Relaxed structures from a DFT study of these cases:
- an O vacancy with added N near the interface of amorphous Al2O3 on amorphous InGaZn4O7
- an O vacancy near the interface of amorphous Al2O3 on amorphous InGaZn4O7

They can include metastable forms and reference structures, such as a clean host or a free molecule. Learned potentials proposed many of the starting structures, and made any amorphous part.

A periodic cell (Al52Ga11In11NO154Zn44, charge +2, net moment 1 μB), relaxed in r2SCAN:
273
Lattice="11 0 0 0 11 0 0 0 25.5228" pbc="T T T"
O 2.175 0.328 0.02
Al 3.616 1.358 0.067
Zn 3.57 4.392 0.054
Zn 0.547 1.321 0.233
O 5.522 3.897 0.167
O 8.559 7.754 0.177
Al 10.688 4.569 0.361
Zn 2.246 6.988 0.405
Zn 10.512 7.902 0.437
Zn 5.088 8.649 0.41
Ga 6.637 0.505 0.519
O 6.992 9.734 0.602
In 7.562 5.814 0.669
O 3.206 8.852 0.801
Zn 8.617 2.314 1.421
O 2.993 5.598 1.441
O 6.021 7.198 1.433
O 3.948 1.893 1.719
O 10.414 1.56 1.849
O 6.869 1.378 2.123
O 7.755 3.986 2.071
O 0.879 7.608 2.069
In 7.748 8.45 2.137
O 10.85 4.469 2.151
In 5.699 3.195 2.271
Zn 4.468 6.517 2.37
Zn 1.349 5.7 2.572
O 8.716 6.605 2.561
Zn 2.358 8.905 2.644
Zn 10.722 10.901 2.813
O 9.542 9.368 2.97
Ga 3.055 0.956 3.064
O 1.676 10.69 3.055
Zn 0.336 2.778 3.173
O 4.891 4.876 3.314
Zn 10.486 7.678 3.497
In 8.948 4.824 3.635
O 3.812 7.909 3.604
O 6.961 9.576 3.676
Zn 6.34 0.589 3.822
O 2.157 2.431 3.828
O 4.423 10.967 3.793
O 5.428 2.485 4.42
O 1.954 5.469 4.434
Zn 5.235 8.996 4.437
In 3.44 3.86 4.635
Ga 8.669 10.018 4.618
O 10.207 3.38 4.718
O 10.305 0.176 4.806
Zn 5.747 5.792 4.81
O 0.959 8.392 4.789
O 9.95 6.333 5.037
Zn 2.625 7.295 5.046
Zn 1.076 10.351 5.205
O 7.679 0.449 5.346
O 7.562 5.026 5.261
Zn 4.389 0.648 5.646
O 6.375 7.41 5.563
In 0.377 4.862 5.736
O 8.935 8.664 5.848
Zn 9.437 1.609 5.873
Ga 8.146 6.876 5.92
O 2.527 0.344 6.134
O 4.652 4.694 6.066
In 6.464 3.282 6.153
O 5.029 9.804 6.217
In 10.805 8.011 6.541
O 1.841 3.631 6.662
O 3.312 7.743 6.783
Zn 1.504 1.718 6.863
Zn 6.672 10.779 6.892
O 5.476 1.479 7.088
O 8.218 2.502 7.11
Zn 5.415 8.159 7.215
O 0.857 9.59 7.334
Zn 2.963 9.657 7.295
O 0.577 6.229 7.404
O 10.748 1.547 7.566
O 8.679 6.847 7.75
Zn 4.674 5.14 7.93
O 6.224 4.038 8.207
Zn 2.372 6.841 8.153
O 6.811 9.562 8.386
Zn 4.21 1.236 8.536
Zn 9.695 2.893 8.494
Ga 1.944 3.874 8.513
O 5.565 6.77 8.535
Zn 0.089 10.871 8.537
Zn 6.945 2.302 8.696
Zn 7.27 5.635 8.809
Zn 10.194 5.753 8.853
O 3.876 10.352 8.904
O 2.626 2.233 8.997
O 3.104 5.18 9.091
In 8.389 8.464 9.223
O 8.771 4.471 9.3
O 0.376 4.12 9.393
O 9.575 10.164 9.637
O 2.223 7.89 9.708
O 5.673 1.367 9.932
O 8.518 2.026 10.032
Zn 5.696 10.201 9.962
O 1.191 0.03 10.183
O 10.237 7.206 10.186
Zn 5.52 7.307 10.376
O 7.483 7.036 10.471
In 2.842 9.674 10.638
Ga 8.5 0.331 10.691
Ga 0.915 7.401 10.838
In 2.099 1.761 10.997
Ga 8.381 3.692 10.987
Zn 3.471 5.155 11.041
O 4.723 8.877 11.195
O 7.214 10.186 11.216
O 6.571 3.905 11.313
Ga 5.421 2.456 11.354
Zn 0.344 4.405 11.388
Zn 10.853 10.226 11.351
O 3.744 3.259 11.689
O 1.631 5.921 11.818
Zn 8.899 6.878 11.825
O 3.321 0.336 11.937
O 0.402 2.541 11.887
O 9.528 4.91 11.858
O 4.848 6.17 11.928
O 1.06 8.857 11.968
O 9.529 0.29 12.244
Zn 6.33 5.269 12.722
O 8.371 2.685 12.931
Zn 4.812 7.941 12.919
O 9.265 8.404 12.993
Zn 7.86 9.722 12.99
O 5.641 1.537 13.053
Ga 10.092 1.909 13.083
Al 4.134 0.534 13.457
O 7.865 6.071 13.648
Al 2.009 6.289 13.564
Zn 0.029 8.616 13.627
O 1.677 4.021 13.659
O 3.054 7.664 13.733
Zn 4.227 3.385 13.77
Zn 9.081 4.633 13.758
Ga 7.011 2.308 14.135
O 6.337 8.363 14.097
O 0.168 0.97 14.223
O 6.074 4.004 14.318
N 2.694 4.687 14.265
O 3.371 1.75 14.415
Zn 1.563 2.197 14.405
O 0.532 6.745 14.433
O 4.22 10.012 14.419
O 10.312 3.474 14.486
O 7.19 10.718 14.576
Al 7.524 7.289 14.901
Al 2.855 8.901 14.944
O 1.229 9.574 14.873
Al 5.825 9.761 15.257
Al 0.279 10.891 15.552
O 7.764 1.902 15.805
Al 10.659 6.925 15.911
O 9.044 7.736 15.864
Al 8.068 0.192 16.015
Al 5.894 4.774 16.048
O 4.239 5.672 16.012
O 9.628 10.359 15.974
Al 10.76 3.751 16.122
O 1.532 3.25 16.236
Al 3.17 4.219 16.225
O 6.673 6.419 16.158
O 4.685 3.249 16.308
O 5.368 0.131 16.595
O 10.18 5.4 16.596
O 3.062 8.211 16.553
O 6.527 8.928 16.697
O 0.837 0.619 16.959
O 7.437 4.196 16.967
O 0.219 8.164 17.091
Al 9.608 8.974 17.068
Al 4.891 1.74 17.187
O 9.853 2.909 17.306
Al 3.585 6.493 17.487
Al 1.612 1.986 17.568
Al 7.963 2.544 17.558
Al 8.653 5.289 17.622
O 7.751 0.044 17.772
Al 6.454 7.424 17.763
O 3.281 1.501 17.928
O 2.893 4.798 17.878
Al 1.832 8.575 17.851
Al 6.119 10.232 18.023
O 6.216 2.336 18.253
O 5.091 6.454 18.434
O 7.858 6.604 18.494
O 2.446 7.18 18.663
O 9.425 9.442 18.736
O 2.171 10.03 18.759
O 1.104 2.941 18.939
O 5.908 8.767 19.037
O 8.781 1.926 19.141
Al 3.329 0.284 19.234
Al 10.211 3.061 19.164
O 9.212 4.58 19.175
O 5.096 0.126 19.335
Al 8.93 0.17 19.304
Al 2.493 4.211 19.504
Al 5.775 3.112 19.754
O 3.962 3.158 20.054
O 6.498 4.707 20.081
O 1.122 5.294 20.099
Al 5.211 5.92 20.127
O 0.716 8.405 20.105
Al 9.985 8.513 20.112
Al 8.19 5.628 20.202
O 10.669 0.262 20.259
Al 2.023 6.958 20.371
Al 1.167 10.138 20.417
O 9.283 7.023 20.496
O 3.564 5.596 20.63
Al 5.024 8.642 20.586
O 7.728 10.796 20.582
O 2.45 0.387 20.763
Al 6.088 0.361 20.925
O 10.555 3.013 20.976
O 3.288 8.348 20.985
O 5.88 2.087 21.169
O 5.861 7.167 21.198
Al 0.583 4.35 21.459
Al 10.743 1.41 21.704
O 9.534 9.207 21.68
O 5.281 9.976 21.676
Al 4.206 2.663 21.84
O 2.225 3.737 22.038
O 8.389 5.545 22.062
O 1.828 6.643 22.16
Al 9.019 7.291 22.237
O 0.946 10.066 22.344
Al 8.384 10.473 22.259
O 9.221 1.12 22.531
Al 3.292 5.346 22.534
Al 2.353 0.31 22.572
O 3.951 1.151 22.741
O 4.721 4.109 22.797
Al 2.963 8.084 22.774
O 1.078 1.606 22.94
O 6.815 0.332 22.991
O 10.802 4.796 22.99
O 7.621 7.965 23.015
Al 5.969 7.235 23.111
O 4.207 6.844 23.16
O 10.439 7.494 23.296
O 7.551 3.379 23.399
Al 8.966 4.562 23.368
Al 10.61 9.319 23.391
Al 5.054 10.565 23.409
O 3.244 9.857 23.503
Al 7.889 1.662 23.562
Al 0.824 6.354 23.689
Al 1.655 3.252 23.794
O 8.952 9.956 23.924
Al 6.04 4.224 23.999
O 2.28 5.081 24.089
O 5.742 8.876 24.116
O 6.536 5.888 24.211
O 1.938 7.867 24.25
Al 7.692 8.896 24.584
O 3.05 2.737 24.748
Al 2.118 9.581 25.04
O 5.04 0.423 25.092
O 0.41 3.149 25.126
O 9.076 4.716 25.146
O 0.295 9.553 25.093
O 8.011 1.475 25.284
O 0.343 6.138 25.444

A periodic cell (Al52Ga11In11NO154Zn44, charge +3), relaxed in r2SCAN:
273
Lattice="11 0 0 0 11 0 0 0 25.5228" pbc="T T T"
Al 3.616 1.333 0.05
Zn 3.546 4.357 0.056
Zn 0.55 1.305 0.23
O 5.512 3.894 0.176
O 8.549 7.721 0.162
Al 10.687 4.54 0.353
Zn 2.23 6.98 0.417
Zn 10.5 7.877 0.446
Zn 5.084 8.628 0.403
Ga 6.63 0.476 0.517
O 6.98 9.703 0.585
In 7.555 5.792 0.683
O 3.203 8.837 0.789
Zn 8.606 2.297 1.406
O 2.984 5.575 1.43
O 6.015 7.178 1.426
O 3.924 1.885 1.701
O 10.409 1.548 1.833
O 6.858 1.361 2.111
O 7.748 3.966 2.074
O 10.85 4.445 2.144
O 0.881 7.591 2.066
In 7.742 8.434 2.127
In 5.692 3.18 2.27
Zn 4.457 6.502 2.361
Zn 1.343 5.678 2.568
O 8.711 6.59 2.558
Zn 2.361 8.898 2.634
Zn 10.717 10.884 2.789
O 9.541 9.352 2.95
O 1.673 10.681 3.034
Ga 3.051 0.949 3.06
Zn 0.33 2.757 3.169
O 4.885 4.869 3.309
Zn 10.486 7.669 3.49
In 8.944 4.806 3.63
O 3.812 7.903 3.592
O 6.962 9.574 3.659
Zn 6.334 0.587 3.821
O 2.15 2.415 3.844
O 4.418 10.962 3.79
O 5.427 2.483 4.407
O 1.956 5.463 4.428
Zn 5.241 8.987 4.424
In 3.443 3.854 4.628
Ga 8.668 10.014 4.596
O 10.204 3.368 4.715
O 10.306 0.168 4.784
Zn 5.745 5.782 4.801
O 0.956 8.383 4.785
O 9.952 6.327 5.029
Zn 2.626 7.293 5.035
Zn 1.072 10.338 5.18
O 7.686 0.449 5.33
O 7.562 5.02 5.258
O 6.37 7.403 5.546
Zn 4.379 0.618 5.649
In 0.376 4.858 5.722
Zn 9.425 1.606 5.847
O 8.931 8.662 5.828
Ga 8.142 6.876 5.894
O 2.513 0.32 6.131
In 6.455 3.279 6.147
O 4.65 4.687 6.067
O 5.058 9.799 6.207
In 10.797 7.998 6.531
O 1.832 3.637 6.663
Zn 1.492 1.73 6.785
O 3.306 7.758 6.772
Zn 6.686 10.78 6.884
O 5.473 1.479 7.069
O 8.204 2.487 7.109
Zn 5.389 8.152 7.192
Zn 2.926 9.655 7.323
O 0.583 6.214 7.406
O 0.836 9.569 7.351
O 10.749 1.561 7.528
O 8.693 6.858 7.725
Zn 4.673 5.136 7.935
Zn 2.376 6.851 8.145
O 6.23 4.043 8.212
O 6.828 9.603 8.41
Zn 4.212 1.242 8.512
Zn 9.685 2.894 8.457
Ga 1.941 3.879 8.51
O 5.576 6.778 8.519
Zn 0.086 10.898 8.507
Zn 6.942 2.296 8.688
Zn 7.276 5.657 8.761
Zn 10.217 5.755 8.84
O 3.877 10.367 8.899
O 2.666 2.267 9
O 3.095 5.195 9.086
In 8.411 8.474 9.17
O 8.783 4.498 9.258
O 0.381 4.067 9.434
O 9.566 10.182 9.633
O 2.277 7.903 9.706
O 5.666 1.393 9.924
O 8.55 2.057 10.038
Zn 5.721 10.242 9.971
O 1.198 0.088 10.144
O 10.277 7.201 10.171
Zn 5.55 7.345 10.354
O 7.511 7.077 10.456
In 2.855 9.712 10.643
Ga 8.54 0.367 10.727
Ga 0.956 7.412 10.818
Ga 8.388 3.733 10.934
In 2.118 1.797 10.968
Zn 3.487 5.196 11.033
O 4.747 8.911 11.182
Zn 10.866 10.179 11.255
O 7.188 10.338 11.29
Ga 5.42 2.457 11.362
O 6.606 3.881 11.36
Zn 0.335 4.454 11.381
O 3.768 3.311 11.698
O 1.638 5.93 11.818
Zn 8.933 6.917 11.804
O 9.506 4.92 11.856
O 4.895 6.191 11.906
O 1.091 8.882 11.928
O 3.271 0.374 11.976
O 9.694 0.369 12.187
O 0.663 2.694 12.177
Zn 6.36 5.272 12.72
Zn 4.741 7.945 12.881
O 9.282 8.496 12.882
O 8.457 2.671 13.023
Zn 7.747 9.631 12.98
O 5.597 1.536 13.062
Ga 10.155 1.908 13.107
Al 4.031 0.651 13.51
Al 1.945 6.349 13.572
Zn 0.021 8.747 13.59
Zn 4.285 3.494 13.739
O 7.833 6.098 13.708
O 2.979 7.779 13.681
Zn 9.064 4.647 13.768
Ga 7.062 2.133 14.11
Zn 1.512 2.647 14.142
O 6.295 8.41 14.063
O 1.946 4.636 14.175
O 6.212 3.884 14.332
O 0.182 1.227 14.428
O 3.29 1.958 14.401
N 3.305 5.143 14.361
O 0.456 6.918 14.37
O 10.485 3.728 14.492
O 4.163 10.121 14.467
O 7.154 10.794 14.557
O 1.224 9.713 14.835
Al 2.809 8.973 14.929
Al 7.355 7.266 14.968
Al 5.778 9.813 15.228
Al 0.27 10.979 15.588
O 3.392 5.429 15.827
O 7.832 1.891 15.855
Al 10.604 6.985 15.858
O 8.914 7.688 15.914
O 9.61 10.339 15.89
Al 8.069 0.177 16.016
Al 6.18 4.524 16.013
O 6.302 6.307 16.06
Al 10.867 3.846 16.157
O 1.552 3.156 16.369
O 4.834 3.299 16.453
O 3.011 8.19 16.519
O 5.41 0.139 16.605
Al 3.163 3.854 16.636
O 6.44 8.847 16.623
O 10.312 5.487 16.695
O 7.665 4.224 16.915
O 0.174 8.235 17.015
Al 9.553 9.001 17.047
O 0.725 0.475 17.142
Al 5.003 1.704 17.312
O 9.971 2.985 17.341
Al 8.118 2.571 17.55
Al 3.373 6.442 17.468
Al 1.513 1.869 17.663
Al 8.799 5.332 17.69
Al 6.324 7.365 17.715
Al 1.776 8.606 17.811
O 7.771 10.901 17.755
O 3.288 1.532 17.898
Al 6.125 10.171 18.003
O 3.013 4.703 18.114
O 6.359 2.37 18.281
O 4.942 6.421 18.336
O 7.772 6.574 18.407
O 2.262 7.137 18.606
O 9.464 9.421 18.734
O 2.237 9.996 18.772
O 5.817 8.725 18.991
O 8.875 1.862 19.075
O 1.134 2.848 19.062
Al 3.355 0.288 19.241
Al 10.254 3.056 19.214
O 9.189 4.562 19.239
Al 8.981 0.12 19.301
O 5.141 0.185 19.281
Al 2.505 4.125 19.735
Al 5.842 3.088 19.789
O 6.461 4.72 20.05
O 4.031 3.059 20.13
O 1.053 5.273 20.097
Al 5.138 5.899 20.056
O 0.698 8.393 20.115
Al 9.974 8.495 20.113
Al 8.12 5.616 20.227
O 10.695 0.238 20.28
Al 1.938 6.933 20.352
Al 1.187 10.111 20.436
O 9.193 7.032 20.458
O 3.53 5.543 20.638
Al 4.984 8.601 20.569
O 7.763 10.755 20.566
O 2.478 0.355 20.767
Al 6.137 0.322 20.925
O 10.496 3.006 21.024
O 3.256 8.298 20.95
O 5.83 7.124 21.138
O 6.005 2.059 21.194
Al 0.496 4.376 21.48
O 5.269 9.951 21.626
Al 10.747 1.392 21.717
O 9.547 9.18 21.684
Al 4.352 2.586 21.88
O 2.157 3.765 21.962
O 8.37 5.533 22.06
O 1.798 6.623 22.149
Al 9.005 7.28 22.226
Al 8.399 10.437 22.264
O 0.961 10.037 22.354
O 9.223 1.085 22.537
Al 3.272 5.316 22.525
Al 2.372 0.283 22.576
O 3.999 1.095 22.734
O 4.718 4.073 22.804
Al 2.941 8.049 22.754
O 1.105 1.59 22.918
O 6.819 0.281 22.967
O 10.753 4.805 23.016
O 7.597 7.961 22.975
O 4.197 6.813 23.126
Al 5.956 7.205 23.089
O 10.424 7.469 23.288
O 7.533 3.356 23.402
Al 8.93 4.556 23.387
Al 10.614 9.29 23.399
Al 5.058 10.515 23.397
O 3.252 9.817 23.48
Al 7.88 1.634 23.551
Al 0.809 6.334 23.694
Al 1.661 3.225 23.765
O 8.954 9.919 23.925
Al 6.031 4.211 24.017
O 2.265 5.039 24.064
O 5.729 8.841 24.097
O 6.541 5.872 24.194
O 1.935 7.834 24.243
Al 7.683 8.864 24.572
O 3.071 2.708 24.702
Al 2.116 9.553 25.025
O 5.039 0.39 25.081
O 0.421 3.128 25.106
O 0.296 9.517 25.096
O 9.061 4.681 25.162
O 7.998 1.445 25.272
O 0.337 6.114 25.445
O 2.171 0.31 25.492

A periodic cell (Al52Ga11In11NO154Zn44, charge +3), relaxed in r2SCAN:
273
Lattice="11 0 0 0 11 0 0 0 25.5228" pbc="T T T"
Al 3.608 1.36 0.016
Zn 3.522 4.387 0.069
Zn 0.541 1.346 0.228
O 5.494 3.934 0.188
O 8.535 7.755 0.159
Al 10.656 4.581 0.359
Zn 2.198 6.997 0.415
Zn 5.069 8.646 0.369
Ga 6.617 0.494 0.514
Zn 10.48 7.908 0.469
O 6.964 9.719 0.569
In 7.533 5.817 0.689
O 3.185 8.856 0.78
Zn 8.593 2.304 1.42
O 2.965 5.606 1.438
O 5.987 7.203 1.419
O 3.922 1.89 1.675
O 10.404 1.562 1.839
O 6.85 1.357 2.119
O 7.745 3.976 2.076
O 0.868 7.601 2.098
In 7.724 8.453 2.123
O 10.836 4.47 2.152
In 5.692 3.196 2.281
Zn 4.448 6.513 2.379
Zn 1.345 5.686 2.603
O 8.676 6.598 2.565
Zn 2.367 8.895 2.632
Zn 10.665 10.893 2.78
Ga 3.045 0.966 3.028
O 9.526 9.342 2.98
O 1.653 10.69 3.009
Zn 0.329 2.774 3.179
O 4.868 4.883 3.329
Zn 10.486 7.671 3.532
In 8.947 4.811 3.636
O 3.787 7.901 3.626
O 6.947 9.568 3.682
Zn 6.311 0.607 3.847
O 2.158 2.42 3.831
O 4.386 10.98 3.802
O 5.473 2.503 4.386
Zn 5.25 8.947 4.444
O 1.953 5.451 4.463
Ga 8.651 9.988 4.641
O 10.204 3.362 4.726
In 3.446 3.84 4.668
O 10.29 0.147 4.801
Zn 5.756 5.753 4.83
O 0.96 8.391 4.85
O 9.967 6.321 5.049
Zn 1.091 10.349 5.049
Zn 2.632 7.276 5.097
O 7.576 5.001 5.278
O 7.668 0.429 5.362
O 6.375 7.378 5.593
Zn 4.277 0.541 5.665
In 0.383 4.817 5.763
Zn 9.431 1.571 5.901
Ga 8.152 6.834 5.926
O 8.932 8.643 5.892
O 4.673 4.654 6.105
O 2.42 0.204 6.182
In 6.458 3.237 6.18
O 4.982 9.74 6.214
In 10.809 7.954 6.59
O 1.843 3.567 6.682
Zn 1.516 1.658 6.942
O 3.3 7.644 6.866
Zn 6.603 10.78 6.872
O 5.391 1.451 7.013
O 8.226 2.471 7.157
Zn 5.36 8.108 7.239
Zn 2.908 9.568 7.357
O 0.593 6.139 7.458
O 10.73 1.459 7.588
O 0.907 9.29 7.672
O 8.729 6.79 7.758
Zn 4.718 5.151 7.968
O 6.27 4.024 8.239
Zn 2.33 6.825 8.289
O 6.709 9.599 8.391
Zn 4.25 1.165 8.537
Ga 2.01 3.818 8.53
Zn 0.101 10.791 8.527
Zn 9.741 2.837 8.552
O 5.642 6.761 8.594
Zn 7.038 2.326 8.769
O 2.62 2.118 8.936
Zn 7.342 5.565 8.869
O 3.873 10.283 8.946
Zn 10.302 5.692 8.958
In 8.259 8.436 9.044
O 3.164 5.088 9.142
O 8.862 4.434 9.413
O 0.463 3.955 9.491
O 9.503 10.041 9.56
O 5.706 1.397 9.897
O 2.55 7.553 10.022
Zn 5.666 10.202 10.033
O 8.618 1.988 10.107
O 1.16 10.915 10.193
O 7.579 7.035 10.448
O 10.569 7.017 10.353
Zn 5.572 7.285 10.45
Ga 8.569 0.26 10.701
In 2.85 9.576 10.673
In 2.105 1.646 10.924
Ga 8.508 3.63 11.136
Zn 3.544 5.186 11.121
Zn 10.77 9.759 11.124
Ga 1.194 7.158 11.167
Ga 5.477 2.456 11.341
O 4.768 8.836 11.303
O 7.152 10.34 11.281
O 6.699 3.851 11.419
Zn 0.454 4.354 11.426
O 3.812 3.268 11.672
Zn 9.055 6.885 11.713
O 3.393 0.318 11.864
O 9.657 4.869 11.968
O 4.999 6.107 12.03
O 1.203 8.796 12.004
O 9.796 0.174 12.091
O 0.714 2.558 12.189
O 1.766 5.668 12.214
O 9.314 8.583 12.626
Zn 6.583 5.285 12.787
Zn 7.666 9.533 12.941
Ga 10.202 1.685 12.95
O 8.591 2.593 12.991
Zn 4.622 7.811 12.985
O 5.659 1.544 13.067
Al 4.09 0.592 13.427
Zn 10.954 8.812 13.571
Zn 4.331 3.371 13.658
O 8.048 6.117 13.781
Zn 9.811 5.278 13.872
O 2.893 7.512 13.938
Ga 7.135 2.255 14.073
Al 1.732 6.085 14.118
O 6.317 8.329 14.059
O 3.251 1.899 14.238
Zn 1.5 2.646 14.198
O 0.129 6.971 14.241
O 6.169 3.91 14.306
O 0.579 4.457 14.407
O 4.169 10.044 14.369
O 7.168 10.699 14.546
O 10.991 1.445 14.555
O 3.543 5.103 14.662
O 1.211 9.804 14.728
Al 2.77 8.972 14.914
Al 7.489 7.298 14.994
Al 5.775 9.747 15.196
Al 0.273 0.05 15.545
N 4.147 5.404 15.719
O 7.839 1.898 15.828
O 8.972 7.828 15.941
O 9.632 10.436 15.893
Al 8.049 0.174 15.976
Al 6.037 4.56 15.996
Al 10.869 7.042 15.996
O 6.43 6.327 16.066
Al 0.507 4.459 16.243
O 1.539 6.035 16.168
O 1.837 3.143 16.255
O 4.975 3.119 16.521
O 10.045 5.58 16.504
O 3.05 8.371 16.542
O 5.416 0.074 16.555
O 6.403 8.815 16.623
O 7.58 4.191 16.887
Al 9.606 9.083 17.025
O 0.818 0.504 17.083
Al 3.335 3.254 17.106
O 0.25 8.405 17.054
O 10.612 3.29 17.29
Al 3.131 6.346 17.332
Al 5.168 1.533 17.47
Al 0.975 2.121 17.503
Al 7.968 2.577 17.514
Al 8.651 5.4 17.574
Al 6.224 7.352 17.685
O 7.724 10.941 17.732
Al 1.867 8.704 17.839
O 3.413 1.656 17.896
Al 6.117 10.099 17.948
O 3.027 4.634 18.081
O 4.831 6.413 18.254
O 6.442 2.35 18.439
O 7.662 6.585 18.433
O 2.271 7.19 18.614
O 9.134 1.918 18.709
O 9.464 9.5 18.713
O 2.228 10.09 18.826
O 5.754 8.734 18.993
O 1.25 2.811 19.115
O 9.123 4.608 19.114
Al 9.024 0.205 19.227
O 5.117 0.262 19.178
Al 3.267 0.454 19.229
Al 10.34 3.268 19.153
Al 2.494 4.133 19.776
Al 5.826 3.159 19.863
O 1.007 5.289 20.045
Al 5.079 5.967 19.983
O 6.415 4.787 20.05
O 0.687 8.454 20.141
Al 9.965 8.558 20.085
O 4.022 3.079 20.164
Al 8.089 5.685 20.15
O 10.68 0.307 20.278
Al 1.915 6.982 20.335
O 9.2 7.076 20.404
Al 1.181 10.176 20.448
O 7.796 10.938 20.513
O 3.496 5.571 20.621
Al 4.932 8.648 20.566
O 2.467 0.434 20.805
Al 6.128 0.38 20.829
O 10.459 3.096 20.962
O 3.22 8.339 20.97
O 5.773 7.167 21.121
O 5.976 2.087 21.234
Al 0.468 4.452 21.481
O 9.489 9.228 21.645
O 5.26 10.036 21.566
Al 10.73 1.484 21.684
Al 4.328 2.603 21.918
O 2.124 3.821 21.941
O 8.366 5.569 21.998
O 1.763 6.632 22.13
Al 8.989 7.326 22.176
Al 8.402 10.529 22.232
O 0.927 10.097 22.371
O 9.219 1.171 22.534
Al 3.247 5.349 22.518
Al 2.336 0.331 22.605
O 3.968 1.13 22.787
O 4.684 4.101 22.819
Al 2.921 8.075 22.755
O 1.072 1.664 22.907
O 6.827 0.308 22.969
O 10.72 4.841 23.02
O 7.584 7.965 22.965
O 4.171 6.835 23.126
Al 5.937 7.226 23.062
O 10.404 7.513 23.25
O 7.502 3.4 23.4
Al 8.881 4.622 23.372
Al 10.593 9.327 23.401
Al 5.056 10.558 23.369
O 3.238 9.836 23.468
Al 7.863 1.679 23.557
Al 0.776 6.374 23.687
Al 1.623 3.277 23.77
O 8.941 9.961 23.898
Al 6.002 4.245 24.026
O 2.233 5.076 24.061
O 5.713 8.875 24.06
O 6.53 5.899 24.178
O 1.909 7.857 24.233
Al 7.675 8.892 24.544
O 3.036 2.752 24.707
Al 2.099 9.575 25.014
O 5.034 0.413 25.07
O 0.394 3.169 25.118
O 0.277 9.534 25.105
O 9.035 4.731 25.152
O 7.981 1.48 25.276
O 2.154 0.342 25.444
O 0.309 6.156 25.444
